Relaxed structures from a DFT study of these cases:
- (ethylcyclopentadienyl)(pyrrolyl)ruthenium adsorbed on a full inhibitor layer of acetylacetone (enol) (bound by Hacac → C5H7O2* + ½ H2; 2.5 per nm²) on bare Ru(0001)
- the reaction Ru(EtCp)(NC4H4) → Ru(EtCp)* + NC4H4* (Ru(EtCp)(NC4H4) = (ethylcyclopentadienyl)(pyrrolyl)ruthenium) at a full inhibitor layer of acetylacetone (enol) (bound by Hacac → C5H7O2* + ½ H2; 2.5 per nm²) on bare Ru(0001)
- the reaction Ru(EtCp)(NC4H4) → C11H12NRu* + H* (by C-H scission; Ru(EtCp)(NC4H4) = (ethylcyclopentadienyl)(pyrrolyl)ruthenium) at a full inhibitor layer of acetylacetone (enol) (bound by Hacac → C5H7O2* + ½ H2; 2.5 per nm²) on bare Ru(0001)
- the reaction [C5H6O2]H* + Ru(EtCp)(NC4H4) → [C5H6O2]Ru(NC4H4)* + EtCpH (Ru(EtCp)(NC4H4) = (ethylcyclopentadienyl)(pyrrolyl)ruthenium) at a full inhibitor layer of acetylacetone (enol) (bound by Hacac → C5H7O2* + ½ H2; 2.5 per nm²) on bare Ru(0001)
- (ethylcyclopentadienyl)(pyrrolyl)ruthenium adsorbed on a full inhibitor layer of acetylacetone (enol) (bound by Hacac → C5H7O2* + ½ H2; 2.5 per nm²), less one molecule per cell, on bare Ru(0001)
- the reaction Ru(EtCp)(NC4H4) → Ru(EtCp)* + NC4H4* (Ru(EtCp)(NC4H4) = (ethylcyclopentadienyl)(pyrrolyl)ruthenium) at a full inhibitor layer of acetylacetone (enol) (bound by Hacac → C5H7O2* + ½ H2; 2.5 per nm²), less one molecule per cell, on bare Ru(0001)

They can include metastable forms and reference structures, such as a clean host or a free molecule. Learned potentials proposed many of the starting structures, and made any amorphous part.

A slab (C26H34NO6Ru101), relaxed in r2SCAN+rVV10 with the first 50 atoms held:
168
Lattice="13.485 0 0 -6.7425 11.6784 0 0 0 27.5" pbc="T T F"
Ru 0 1.557 6
Ru 2.697 1.557 6
Ru 5.394 1.557 6
Ru 8.091 1.557 6
Ru 10.788 1.557 6
Ru -1.349 3.893 6
Ru 1.348 3.893 6
Ru 4.045 3.893 6
Ru 6.742 3.893 6
Ru 9.439 3.893 6
Ru -2.697 6.229 6
Ru 0 6.229 6
Ru 2.697 6.229 6
Ru 5.394 6.229 6
Ru 8.091 6.229 6
Ru -4.046 8.564 6
Ru -1.349 8.564 6
Ru 1.348 8.564 6
Ru 4.045 8.564 6
Ru 6.742 8.564 6
Ru -5.394 10.9 6
Ru -2.697 10.9 6
Ru 0 10.9 6
Ru 2.697 10.9 6
Ru 5.394 10.9 6
Ru 1.348 0.779 8.126
Ru 4.045 0.779 8.126
Ru 6.742 0.779 8.126
Ru 9.439 0.779 8.126
Ru 12.136 0.779 8.126
Ru 0 3.114 8.126
Ru 2.697 3.114 8.126
Ru 5.394 3.114 8.126
Ru 8.091 3.114 8.126
Ru 10.788 3.114 8.126
Ru -1.349 5.45 8.126
Ru 1.348 5.45 8.126
Ru 4.045 5.45 8.126
Ru 6.742 5.45 8.126
Ru 9.439 5.45 8.126
Ru -2.697 7.786 8.126
Ru 0 7.786 8.126
Ru 2.697 7.786 8.126
Ru 5.394 7.786 8.126
Ru 8.091 7.786 8.126
Ru -4.046 10.121 8.126
Ru -1.349 10.121 8.126
Ru 1.348 10.121 8.126
Ru 4.045 10.121 8.126
Ru 6.742 10.121 8.126
Ru 0.003 1.555 10.243
Ru 2.692 1.563 10.249
Ru 5.39 1.568 10.245
Ru 10.781 1.552 10.247
Ru -1.345 3.891 10.25
Ru -2.712 6.228 10.249
Ru 2.707 6.22 10.248
Ru 5.398 6.227 10.236
Ru -1.351 8.568 10.247
Ru 1.35 8.574 10.246
Ru 0.013 10.913 10.241
Ru 2.712 10.906 10.225
Ru 8.101 1.551 10.263
Ru 1.362 3.897 10.255
Ru 4.036 3.895 10.259
Ru 6.748 3.89 10.256
Ru 9.437 3.898 10.255
Ru 0.01 6.217 10.259
Ru 8.092 6.241 10.258
Ru -4.054 8.56 10.259
Ru 4.044 8.561 10.268
Ru 6.75 8.565 10.269
Ru -5.399 10.9 10.254
Ru -2.703 10.902 10.256
Ru 5.379 10.902 10.251
Ru 1.312 0.765 12.272
Ru 4.032 0.775 12.272
Ru 6.687 0.787 12.298
Ru 12.161 0.77 12.287
Ru -0.025 3.098 12.269
Ru 5.402 3.107 12.261
Ru 8.087 3.106 12.325
Ru 10.838 3.101 12.273
Ru -1.334 5.431 12.269
Ru 6.752 5.428 12.279
Ru 9.484 5.42 12.35
Ru -2.65 7.776 12.291
Ru -0.009 7.782 12.252
Ru 2.68 7.82 12.298
Ru 5.388 7.788 12.312
Ru -4.036 10.145 12.311
Ru -1.349 10.137 12.263
Ru 1.3 10.105 12.316
Ru 4.073 10.136 12.288
Ru 6.692 10.152 12.29
Ru 2.692 3.055 12.376
Ru 4.087 5.395 12.432
Ru 1.305 5.467 12.364
Ru 9.494 0.807 12.48
Ru 8.068 7.845 12.453
O 6.738 0.664 14.42
H 6.937 5.088 14.4
C 4.879 5.897 14.401
C 2.395 6.321 14.448
O 2.633 7.634 14.411
O -2.719 7.695 14.408
C 0.71 10.063 14.435
C 0.995 11.461 14.447
C 9.395 1.689 14.476
N 2.548 2.366 14.493
O 8.312 2.618 14.531
C 3.538 5.436 14.522
C 9.852 5.496 14.512
C 1.063 5.823 14.536
C -3.8 6.913 14.464
O 5.108 7.296 14.491
C 8.22 8.949 14.461
H -3.344 9.07 14.538
O -4.106 9.753 14.474
C 9.089 0.293 14.564
H 7.5 2.015 14.599
C 8.39 7.542 14.581
H 4.162 7.673 14.571
H 4.516 1.494 14.713
H 11.019 3.111 14.739
H -0.331 9.82 14.674
H 6.854 10.608 14.735
H -2.628 5.201 14.808
H 0.305 6.556 14.811
H 0.439 2.619 14.85
H 3.37 4.446 14.923
H 1.434 9.385 14.878
C 3.483 1.486 15.046
H 0.941 4.851 15.006
H 9.068 4.913 14.986
C 6 5.099 14.995
H 7.587 6.983 15.036
H 3.094 11.302 14.978
C 1.34 2.085 15.124
H 5.697 4.055 15.105
H 11.377 1.457 15.227
C 10.594 2.217 15.208
H 6.215 9.013 15.21
C 7.102 9.637 15.184
C 2.858 0.613 15.971
C 1.488 0.994 16.022
H 6.281 5.506 15.976
H 10.306 2.484 16.234
H 7.437 9.829 16.212
H -3.409 11.48 16.497
H 0.703 0.547 16.61
H 5.951 1.876 16.719
Ru 2.699 2.655 16.73
H 4.731 4.726 17.197
H 2.161 5.506 17.166
H 6.672 3.303 17.472
C 6.333 2.282 17.658
C 3.917 4.213 17.681
C 2.552 4.634 17.668
H 7.206 1.694 17.947
C 4.022 3.002 18.431
C 1.795 3.688 18.415
H 0.729 3.718 18.586
C 5.266 2.233 18.746
H 4.989 1.195 18.949
C 2.697 2.677 18.877
H 2.433 1.81 19.465
H 5.682 2.625 19.683

A slab (C26H34NO6Ru101), relaxed in r2SCAN+rVV10 with the first 50 atoms held:
168
Lattice="13.485 0 0 -6.7425 11.6784 0 0 0 27.5" pbc="T T F"
Ru 0 1.557 6
Ru 2.697 1.557 6
Ru 5.394 1.557 6
Ru 8.091 1.557 6
Ru 10.788 1.557 6
Ru -1.349 3.893 6
Ru 1.348 3.893 6
Ru 4.045 3.893 6
Ru 6.742 3.893 6
Ru 9.439 3.893 6
Ru -2.697 6.229 6
Ru 0 6.229 6
Ru 2.697 6.229 6
Ru 5.394 6.229 6
Ru 8.091 6.229 6
Ru -4.046 8.564 6
Ru -1.349 8.564 6
Ru 1.348 8.564 6
Ru 4.045 8.564 6
Ru 6.742 8.564 6
Ru -5.394 10.9 6
Ru -2.697 10.9 6
Ru 0 10.9 6
Ru 2.697 10.9 6
Ru 5.394 10.9 6
Ru 1.348 0.779 8.126
Ru 4.045 0.779 8.126
Ru 6.742 0.779 8.126
Ru 9.439 0.779 8.126
Ru 12.136 0.779 8.126
Ru 0 3.114 8.126
Ru 2.697 3.114 8.126
Ru 5.394 3.114 8.126
Ru 8.091 3.114 8.126
Ru 10.788 3.114 8.126
Ru -1.349 5.45 8.126
Ru 1.348 5.45 8.126
Ru 4.045 5.45 8.126
Ru 6.742 5.45 8.126
Ru 9.439 5.45 8.126
Ru -2.697 7.786 8.126
Ru 0 7.786 8.126
Ru 2.697 7.786 8.126
Ru 5.394 7.786 8.126
Ru 8.091 7.786 8.126
Ru -4.046 10.121 8.126
Ru -1.349 10.121 8.126
Ru 1.348 10.121 8.126
Ru 4.045 10.121 8.126
Ru 6.742 10.121 8.126
Ru -0.011 1.558 10.233
Ru 5.404 1.568 10.226
Ru -1.34 3.889 10.244
Ru 1.346 3.898 10.236
Ru 4.049 3.899 10.246
Ru 9.434 3.897 10.248
Ru 8.084 6.23 10.247
Ru -4.056 8.564 10.239
Ru -5.383 10.907 10.238
Ru -2.705 10.898 10.24
Ru 0.013 10.913 10.245
Ru 2.711 10.899 10.242
Ru 5.397 10.903 10.248
Ru 2.69 1.548 10.253
Ru 8.108 1.549 10.262
Ru 10.779 1.541 10.254
Ru 6.749 3.894 10.254
Ru -2.712 6.232 10.25
Ru 0.002 6.216 10.267
Ru 2.705 6.217 10.257
Ru 5.397 6.219 10.252
Ru -1.364 8.573 10.264
Ru 1.346 8.571 10.251
Ru 4.045 8.554 10.265
Ru 6.752 8.572 10.258
Ru 1.354 0.801 12.322
Ru 4.02 0.828 12.302
Ru 6.689 0.794 12.288
Ru 12.172 0.79 12.279
Ru 0.02 3.07 12.277
Ru 2.7 3.097 12.27
Ru 5.369 3.089 12.263
Ru 8.106 3.106 12.33
Ru 10.826 3.07 12.254
Ru -1.382 5.437 12.296
Ru 6.784 5.43 12.296
Ru 9.479 5.455 12.342
Ru -2.701 7.819 12.349
Ru -0.017 7.791 12.261
Ru 2.668 7.801 12.301
Ru 5.411 7.764 12.297
Ru 8.097 7.787 12.286
Ru -1.388 10.144 12.29
Ru 1.29 10.098 12.317
Ru 4.07 10.117 12.294
Ru 6.76 10.102 12.338
Ru 1.303 5.453 12.371
Ru -4.031 10.144 12.391
Ru 9.504 0.789 12.503
Ru 4.091 5.377 12.451
C -2.847 5.327 14.182
H -1.694 5.251 14.166
O 6.727 0.694 14.388
C 4.923 5.932 14.424
O 5.108 7.326 14.436
O 2.621 7.596 14.407
N 6.541 9.893 14.384
C 0.671 10.069 14.415
Ru -3.945 11.466 14.377
C 0.959 11.472 14.431
C 9.425 1.647 14.512
O 8.375 2.624 14.54
H 7.052 5.415 14.5
C 2.432 6.279 14.474
O -2.691 7.668 14.527
H 4.765 11.029 14.525
C 9.056 0.268 14.581
H 7.544 2.055 14.602
C 3.6 5.423 14.57
C 1.111 5.754 14.553
H 4.18 7.707 14.57
H -0.375 9.814 14.615
H 10.314 4.442 14.719
H 1.897 2.557 14.797
H 11.268 2.81 14.804
H 0.353 6.481 14.84
C -3.135 6.527 14.938
H 1.385 9.4 14.889
H 3.468 4.44 15.01
H 0.993 4.778 15.014
C 6.099 5.243 15.045
H 8.18 8.673 14.975
C 5.42 10.33 15.032
H 3.001 11.247 15.04
H 5.938 4.167 15.117
H 4.528 2.041 15.193
C 2.314 1.718 15.339
C 10.629 2.08 15.307
C 7.255 9.147 15.275
H 11.263 1.216 15.508
C 3.701 1.452 15.56
H 0.488 0.554 15.94
H -2.918 8.579 15.869
C 1.562 0.67 15.954
H 6.27 5.669 16.042
C 9.692 6.426 16.202
H -1.066 10.942 16.163
H 10.297 2.503 16.263
C 5.418 9.875 16.348
C 3.813 0.277 16.366
H 9.278 5.471 16.494
C 6.595 9.116 16.498
C -4.252 11.479 16.597
O -3.196 8.615 16.831
H 6.223 1.568 16.917
C -1.666 11.402 16.947
C -3.752 7.444 17.111
H 4.672 10.084 17.101
H -4.504 10.587 17.146
H 6.92 8.599 17.388
C 5.915 0.803 17.632
H -1.925 10.613 17.654
H 6.818 0.368 18.064
H 5.354 1.292 18.432
C -4.232 7.332 18.512
H 8.667 6.427 18.66
H 8.656 8.206 18.778
H -3.374 7.314 19.19

A slab (C26H34NO6Ru101), relaxed in r2SCAN+rVV10 with the first 50 atoms held:
168
Lattice="13.485 0 0 -6.7425 11.6784 0 0 0 27.5" pbc="T T F"
Ru 0 1.557 6
Ru 2.697 1.557 6
Ru 5.394 1.557 6
Ru 8.091 1.557 6
Ru 10.788 1.557 6
Ru -1.349 3.893 6
Ru 1.348 3.893 6
Ru 4.045 3.893 6
Ru 6.742 3.893 6
Ru 9.439 3.893 6
Ru -2.697 6.229 6
Ru 0 6.229 6
Ru 2.697 6.229 6
Ru 5.394 6.229 6
Ru 8.091 6.229 6
Ru -4.046 8.564 6
Ru -1.349 8.564 6
Ru 1.348 8.564 6
Ru 4.045 8.564 6
Ru 6.742 8.564 6
Ru -5.394 10.9 6
Ru -2.697 10.9 6
Ru 0 10.9 6
Ru 2.697 10.9 6
Ru 5.394 10.9 6
Ru 1.348 0.779 8.126
Ru 4.045 0.779 8.126
Ru 6.742 0.779 8.126
Ru 9.439 0.779 8.126
Ru 12.136 0.779 8.126
Ru 0 3.114 8.126
Ru 2.697 3.114 8.126
Ru 5.394 3.114 8.126
Ru 8.091 3.114 8.126
Ru 10.788 3.114 8.126
Ru -1.349 5.45 8.126
Ru 1.348 5.45 8.126
Ru 4.045 5.45 8.126
Ru 6.742 5.45 8.126
Ru 9.439 5.45 8.126
Ru -2.697 7.786 8.126
Ru 0 7.786 8.126
Ru 2.697 7.786 8.126
Ru 5.394 7.786 8.126
Ru 8.091 7.786 8.126
Ru -4.046 10.121 8.126
Ru -1.349 10.121 8.126
Ru 1.348 10.121 8.126
Ru 4.045 10.121 8.126
Ru 6.742 10.121 8.126
Ru 10.778 1.545 10.248
Ru -0.005 1.555 10.246
Ru 5.386 1.564 10.242
Ru 1.346 3.895 10.229
Ru 5.398 6.22 10.248
Ru -1.353 8.569 10.242
Ru 1.344 8.57 10.25
Ru -5.386 10.904 10.239
Ru -2.708 10.895 10.232
Ru 0.009 10.913 10.235
Ru 2.708 10.902 10.235
Ru 5.392 10.905 10.239
Ru 2.693 1.561 10.279
Ru 8.104 1.551 10.258
Ru -1.344 3.89 10.259
Ru 4.047 3.893 10.25
Ru 6.751 3.888 10.269
Ru 9.434 3.9 10.255
Ru -2.72 6.229 10.256
Ru -0.003 6.215 10.265
Ru 2.701 6.216 10.251
Ru 8.088 6.232 10.255
Ru -4.056 8.56 10.262
Ru 4.049 8.556 10.26
Ru 6.744 8.572 10.25
Ru 1.233 0.729 12.321
Ru 6.698 0.787 12.293
Ru 12.163 0.782 12.279
Ru 0.007 3.095 12.291
Ru 5.373 3.093 12.286
Ru 8.111 3.103 12.328
Ru 10.82 3.065 12.26
Ru 2.685 3.191 12.337
Ru -1.382 5.442 12.302
Ru 6.776 5.424 12.297
Ru -2.674 7.82 12.318
Ru -0.013 7.791 12.257
Ru 2.675 7.813 12.296
Ru 5.405 7.773 12.288
Ru 8.088 7.785 12.289
Ru -4.041 10.139 12.281
Ru 1.298 10.098 12.316
Ru 4.058 10.123 12.281
Ru 6.762 10.109 12.343
Ru -1.379 10.156 12.265
Ru 4.111 0.72 12.36
Ru 4.085 5.392 12.426
Ru 1.309 5.454 12.368
Ru 9.479 5.47 12.368
Ru 9.503 0.789 12.495
Ru 2.717 1.554 14.159
H -1.791 5.229 14.193
C -2.922 5.454 14.266
O 6.776 0.692 14.385
H 7.079 5.395 14.442
C 4.953 5.96 14.416
O 5.145 7.346 14.424
O 2.661 7.641 14.41
O -2.532 7.781 14.449
N 6.679 9.807 14.382
C 0.712 10.076 14.437
C 1.011 11.474 14.438
C 9.445 1.67 14.491
O 8.385 2.628 14.54
C 1.147 5.798 14.543
C 2.468 6.326 14.469
C 9.105 0.283 14.577
H 7.56 2.045 14.605
C 3.631 5.467 14.555
H 4.218 7.733 14.565
H 11.214 2.942 14.74
H 8.462 8.697 14.75
H -0.332 9.848 14.671
H 0.386 6.519 14.834
H 4.831 10.767 14.755
H 3.488 4.457 14.912
H 10.173 4.626 14.855
H 1.428 9.401 14.898
H 1.042 4.817 14.993
C 6.128 5.247 15.006
C -2.988 6.706 15.003
H 3.069 11.28 15.034
H 5.94 4.176 15.087
C 7.515 9.045 15.149
C 10.666 2.136 15.237
C 5.6 10.125 15.161
H 11.369 1.308 15.342
H 0.353 0.296 15.445
C 1.266 0.802 15.715
H -2.526 8.806 15.658
C 1.427 2.196 15.942
H 0.649 2.939 15.854
H -4.03 10.792 15.889
C 2.52 0.171 15.958
H 6.338 5.678 15.994
H 5.282 0.063 16.239
H 10.371 2.486 16.235
C 3.474 1.167 16.292
C 2.79 2.426 16.271
C -3.441 6.773 16.35
C 6.974 8.885 16.419
C 5.748 9.581 16.429
H 5.501 1.776 16.511
H 3.232 3.374 16.537
O -2.709 9.001 16.627
C 4.866 0.923 16.766
H 9.631 5.886 16.809
C -3.263 7.9 17.114
H 7.412 8.331 17.234
H 5.063 9.689 17.257
C 4.893 0.675 18.277
H -2.449 11.477 18.529
H 5.914 0.499 18.621
C -3.614 8.001 18.552
H -4.242 8.88 18.711
H 4.49 1.529 18.825
H 9.353 7.111 18.902
H -2.705 8.144 19.141
